Relaxed crystal structures

Cd4P2Cl3 (Pa-3), relaxed in r2SCAN+rVV10:
{"group": "Pa-3", "cell": {"a": 12.124}, "sites": [["Cd", "24d", 0.2509, 0.0259, 0.0142], ["Cd", "8c", 0.2798, 0.2798, 0.2798], ["P", "8c", 0.0516, 0.0516, 0.0516], ["P", "8c", 0.3979, 0.3979, 0.3979], ["Cl", "24d", 0.2351, 0.3121, 0.0703]]}

Mg3PCl3 (Pm-3m), relaxed in r2SCAN+rVV10:
{"group": "Pm-3m", "cell": {"a": 5.194}, "sites": [["P", "1a", 0, 0, 0], ["Mg", "3d", 0.5, 0, 0], ["Cl", "3c", 0, 0.5, 0.5]]}

Hg3PCl3 (P-3m1), relaxed in r2SCAN+rVV10:
{"group": "P-3m1", "cell": {"a": 7.602, "c": 7.33}, "sites": [["Hg", "1a", 0, 0, 0], ["Hg", "2d", "1/3", "2/3", 0.0376], ["Hg", "3f", 0.5, 0, 0.5], ["P", "2d", "1/3", "2/3", 0.365], ["Cl", "6i", 0.1735, 0.8265, 0.8109]]}

Hg3PCl3 (P-3m1), relaxed in r2SCAN:
{"group": "P-3m1", "cell": {"a": 7.666, "c": 7.368}, "sites": [["Hg", "1a", 0, 0, 0], ["Hg", "2d", "1/3", "2/3", 0.0406], ["Hg", "3f", 0.5, 0, 0.5], ["P", "2d", "1/3", "2/3", 0.3678], ["Cl", "6i", 0.1742, 0.8258, 0.8138]]}

Hg5P2Cl4 (P21), relaxed in r2SCAN+rVV10:
{"group": "P2_1", "cell": {"a": 7.546, "b": 11.726, "c": 7.651, "beta": 115.6}, "sites": [["P", "2a", 0.3933, 0.065, 0.7819], ["P", "2a", 0.2595, 0.4495, 0.5774], ["Hg", "2a", 0.3297, 0.257, 0.6763], ["Hg", "2a", 0.6053, 0.0495, 0.1218], ["Hg", "2a", 0.0773, -0.0217, 0.6381], ["Hg", "2a", 0.5745, 0.9984, 0.6144], ["Hg", "2a", 0.021, 0.2469, -0.0174], ["Cl", "2a", 0.3419, 0.224, 0.2518], ["Cl", "2a", 0.7644, 0.2695, 0.1294], ["Cl", "2a", 0.8333, 0.2523, 0.6357], ["Cl", "2a", 0.0517, 0.4962, 0.018]]}

Hg3PCl3 (R-3m), relaxed in r2SCAN+rVV10:
{"group": "R-3m", "cell": {"a": 7.604, "c": 21.622}, "sites": [["Hg", "3a", 0, 0, 0], ["Hg", "6c", 0, 0, 0.3222], ["Hg", "9d", 0.5, 0, 0.5], ["P", "6c", 0, 0, 0.2115], ["Cl", "18h", 0.1745, 0.8255, 0.065]]}

Hg2PCl2 (C2/m), relaxed in r2SCAN+rVV10:
{"group": "C2/m", "cell": {"a": 8.66, "b": 7.97, "c": 7.685, "beta": 117.33}, "sites": [["Hg", "4e", 0.25, 0.25, 0], ["Hg", "4i", 0.2164, 0, 0.4281], ["P", "4i", 0.141, 0, 0.0858], ["Cl", "4i", 0.3946, 0, 0.7807], ["Cl", "4h", 0, 0.2243, 0.5]]}

Hg7P4Cl6 (Pa-3), relaxed in r2SCAN+rVV10:
{"group": "Pa-3", "cell": {"a": 11.881}, "sites": [["Hg", "24d", 0.2835, 0.2145, 0.0232], ["Hg", "4a", 0, 0, 0], ["P", "8c", 0.219, 0.219, 0.219], ["P", "8c", 0.3253, 0.3253, 0.3253], ["Cl", "24d", 0.2212, 0.9603, 0.0309]]}
